Relaxed structures: I4/mmm Sr4P2O(001) on I4/mmm Rb2CaH4(001)

4 cells of Sr4P2O(001) on 5 of Rb2CaH4(001), with [100] along [2-10]; the film is strained by +4.0% and +4.0% in the plane and −1.8% along its normal. The learned potential PET-MAD placed the film on the substrate, for up to three pairs of terminations. DFT then relaxed up to 6 Å on each side of the interface, with the rest of the substrate held and the rest of the film rigid, and the same atoms of each slab alone.

The interface (15 Ca, 60 H, 12 O, 24 P, 30 Rb and 48 Sr atoms), relaxed in r2SCAN+rVV10:
189
Lattice="4.459 8.918 0 -8.918 4.459 0 0 0 56" pbc="T T F"
H -4.459 4.451 6.58
H 0 4.451 6.58
H -4.459 8.91 6.58
H 0 8.91 6.58
H -4.459 13.369 6.58
Rb -2.229 2.224 6.676
Rb -6.689 6.684 6.676
Rb -2.229 6.683 6.676
Rb 2.23 6.684 6.676
Rb -2.23 11.142 6.676
Ca -0.001 0.001 8.872
H -4.456 2.231 8.892
H 0.003 2.231 8.892
H -6.691 4.461 8.889
Ca -4.46 4.46 8.872
H -2.232 4.461 8.889
Ca -0.001 4.46 8.872
H 2.227 4.461 8.889
H -4.456 6.69 8.892
H 0.003 6.69 8.892
Ca -4.46 8.919 8.872
H -2.232 8.92 8.889
Ca -0.001 8.919 8.872
H 2.227 8.92 8.889
H -4.456 11.149 8.892
Rb -2.229 2.229 11.046
Rb -6.688 6.688 11.046
Rb -2.23 6.688 11.046
Rb 2.229 6.689 11.046
Rb -2.23 11.148 11.046
H 0 0 11.169
H -4.459 4.459 11.169
H 0 4.459 11.169
H -4.459 8.918 11.169
H 0 8.918 11.169
H -2.229 2.229 13.922
H -6.688 6.688 13.922
H -2.23 6.688 13.922
H 2.229 6.689 13.922
H -2.23 11.148 13.922
Rb 0 0 14.046
Rb -4.459 4.459 14.046
Rb 0 4.459 14.046
Rb -4.459 8.918 14.046
Rb 0 8.918 14.046
H -4.459 2.23 16.224
Ca -2.229 2.229 16.224
H 0 2.229 16.224
H -6.688 4.459 16.224
H -2.229 4.459 16.224
H 2.229 4.459 16.224
Ca -6.688 6.688 16.224
H -4.459 6.688 16.224
Ca -2.23 6.688 16.224
H 0 6.688 16.224
Ca 2.229 6.689 16.224
H -2.229 8.918 16.224
H 2.229 8.918 16.224
H -4.459 11.148 16.224
Ca -2.23 11.148 16.224
Rb 0 0 18.402
Rb -4.459 4.459 18.402
Rb 0 4.459 18.402
Rb -4.459 8.918 18.402
Rb 0 8.918 18.402
H -2.229 2.229 18.526
H -6.688 6.688 18.526
H -2.23 6.688 18.526
H 2.229 6.689 18.526
H -2.23 11.148 18.526
H 0 0 21.279
H -4.459 4.459 21.279
H 0 4.459 21.279
H -4.459 8.918 21.279
H 0 8.918 21.279
Rb -2.229 2.229 21.402
Rb -6.688 6.688 21.402
Rb -2.23 6.688 21.402
Rb 2.229 6.689 21.402
Rb -2.23 11.148 21.402
H 0.146 2.282 23.162
H -0.102 6.59 23.445
Ca -4.527 4.47 23.547
H -2.186 8.863 23.501
Ca -0.03 0.169 23.561
H -2.308 4.352 23.576
Ca -0.05 4.385 23.585
H -6.723 4.521 23.567
H -4.445 6.727 23.558
Ca -0.003 8.786 23.599
Ca -4.355 8.985 23.563
H 2.206 8.973 23.577
H 2.273 4.588 23.692
H -0.16 11.101 23.724
H -4.397 11.252 23.708
Rb -6.549 6.941 25.498
H -0.04 0.889 25.73
Rb -2.208 6.453 25.661
Rb -2.881 2.137 25.863
H -0.33 3.878 25.862
H -4.75 4.645 25.916
Rb 2.688 6.619 25.905
H 0.291 8.223 25.892
H -4.075 9.057 25.904
Rb -2.339 11.482 25.914
Sr -0.205 2.202 27.834
Sr 0.434 7.734 28.379
Sr -5.206 4.998 28.489
Sr -3.645 9.117 28.467
P -6.613 7.98 28.9
P -0.261 10.602 28.919
P -4.61 12.643 28.875
P -2.371 6.3 29.012
Sr -0.19 4.956 30.892
O 0.945 7.222 30.94
Sr 2.241 9.398 30.975
Sr -5.77 10.488 30.959
Sr -2.429 11.667 30.954
Sr -3.417 3.69 31.086
O -5.606 4.91 31.089
O -3.512 9.409 31.086
O -1.157 2.702 31.238
Sr -7.842 6.09 31.152
Sr -4.518 7.139 31.225
Sr -1.241 8.382 31.228
P -2.323 6.059 33.151
P -6.782 8.288 33.151
P -0.094 10.518 33.151
P -4.552 12.748 33.151
Sr -1.211 2.715 33.798
Sr -5.67 4.945 33.798
Sr 1.019 7.175 33.798
Sr -3.44 9.404 33.798
Sr -2.326 6.06 36.153
Sr -6.785 8.289 36.153
Sr -0.097 10.519 36.153
Sr -4.556 12.748 36.153
P -1.212 2.712 36.8
P -5.671 4.941 36.8
P 1.017 7.171 36.8
P -3.442 9.4 36.8
Sr -3.44 3.83 38.892
Sr -0.097 4.944 38.892
Sr -7.899 6.059 38.892
O -2.327 6.061 38.891
Sr -4.556 7.174 38.892
O -6.786 8.29 38.891
Sr -1.21 8.289 38.892
Sr 2.132 9.403 38.892
Sr -5.669 10.518 38.892
O -0.097 10.52 38.891
Sr -2.327 11.633 38.892
O -4.556 12.749 38.891
P -1.208 2.715 40.985
P -5.667 4.944 40.985
P 1.021 7.174 40.985
P -3.438 9.403 40.985
Sr -2.326 6.06 41.632
Sr -6.785 8.289 41.632
Sr -0.096 10.519 41.632
Sr -4.555 12.748 41.632
Sr -1.212 2.715 43.987
Sr -5.671 4.945 43.987
Sr 1.018 7.174 43.987
Sr -3.441 9.404 43.987
P -2.327 6.056 44.635
P -6.786 8.286 44.635
P -0.098 10.515 44.635
P -4.557 12.745 44.635
Sr -3.441 3.833 46.766
Sr -0.095 4.947 46.763
Sr -7.9 6.062 46.766
Sr -4.554 7.176 46.763
Sr -1.211 8.292 46.766
Sr 2.135 9.406 46.763
Sr -5.67 10.521 46.766
Sr -2.324 11.635 46.763
O -1.207 2.715 46.851
O -5.666 4.944 46.851
O 1.022 7.174 46.851
O -3.437 9.403 46.851
P -2.324 6.053 48.844
P -6.783 8.283 48.844
P -0.094 10.513 48.844
P -4.553 12.742 48.844
Sr -1.21 2.723 49.402
Sr -5.669 4.952 49.402
Sr 1.02 7.182 49.402
Sr -3.439 9.411 49.402

The strained slab of I4/mmm Sr4P2O(001) alone (12 O, 24 P and 48 Sr atoms), relaxed in r2SCAN+rVV10:
84
Lattice="4.459 8.918 0 -8.918 4.459 0 0 0 34.56" pbc="T T F"
Sr -0.888 2.571 6.8
Sr -5.99 5.113 6.8
Sr 0.7 7.343 6.8
Sr -3.116 9.26 6.799
P -2.245 6.228 7.351
P -6.864 8.142 7.355
P -0.174 10.371 7.355
P -4.475 12.917 7.351
O -1.21 2.725 9.324
Sr -3.461 3.799 9.251
O -5.67 4.955 9.323
O 1.018 7.184 9.324
O -3.439 9.414 9.323
Sr -5.691 10.487 9.251
Sr -0.128 4.968 9.408
Sr -4.525 7.167 9.404
Sr 2.164 9.397 9.405
Sr -2.357 11.657 9.408
Sr -7.887 6.093 9.583
Sr -1.198 8.322 9.584
P -2.319 6.079 11.549
P -6.778 8.308 11.549
P -0.09 10.538 11.549
P -4.549 12.767 11.549
Sr -1.207 2.735 12.196
Sr -5.666 4.965 12.196
Sr 1.022 7.194 12.196
Sr -3.437 9.424 12.196
Sr -2.323 6.079 14.551
Sr -6.782 8.309 14.551
Sr -0.093 10.538 14.551
Sr -4.552 12.768 14.551
P -1.209 2.732 15.198
P -5.668 4.961 15.198
P 1.021 7.191 15.198
P -3.438 9.42 15.198
Sr -3.436 3.849 17.29
Sr -0.093 4.964 17.29
Sr -7.895 6.079 17.29
O -2.323 6.08 17.289
Sr -4.552 7.194 17.29
O -6.782 8.31 17.289
Sr -1.206 8.308 17.29
Sr 2.136 9.423 17.29
Sr -5.665 10.538 17.29
O -0.094 10.539 17.289
Sr -2.323 11.653 17.29
O -4.553 12.769 17.289
P -1.205 2.734 19.383
P -5.664 4.964 19.383
P 1.025 7.194 19.383
P -3.434 9.423 19.383
Sr -2.322 6.079 20.03
Sr -6.781 8.309 20.03
Sr -0.093 10.539 20.03
Sr -4.551 12.768 20.03
Sr -1.208 2.735 22.385
Sr -5.667 4.965 22.385
Sr 1.022 7.194 22.385
Sr -3.438 9.424 22.385
P -2.323 6.076 23.032
P -6.782 8.305 23.032
P -0.094 10.535 23.032
P -4.553 12.764 23.032
O -1.204 2.735 25.249
Sr -3.437 3.853 25.163
O -5.663 4.964 25.249
Sr -0.091 4.966 25.161
Sr -7.896 6.082 25.163
Sr -4.55 7.196 25.161
O 1.026 7.194 25.249
Sr -1.207 8.312 25.163
O -3.433 9.423 25.249
Sr 2.139 9.425 25.161
Sr -5.666 10.541 25.163
Sr -2.321 11.655 25.161
P -2.32 6.073 27.242
P -6.779 8.303 27.242
P -0.09 10.532 27.242
P -4.55 12.762 27.242
Sr -1.206 2.742 27.799
Sr -5.665 4.972 27.799
Sr 1.024 7.201 27.799
Sr -3.435 9.431 27.799
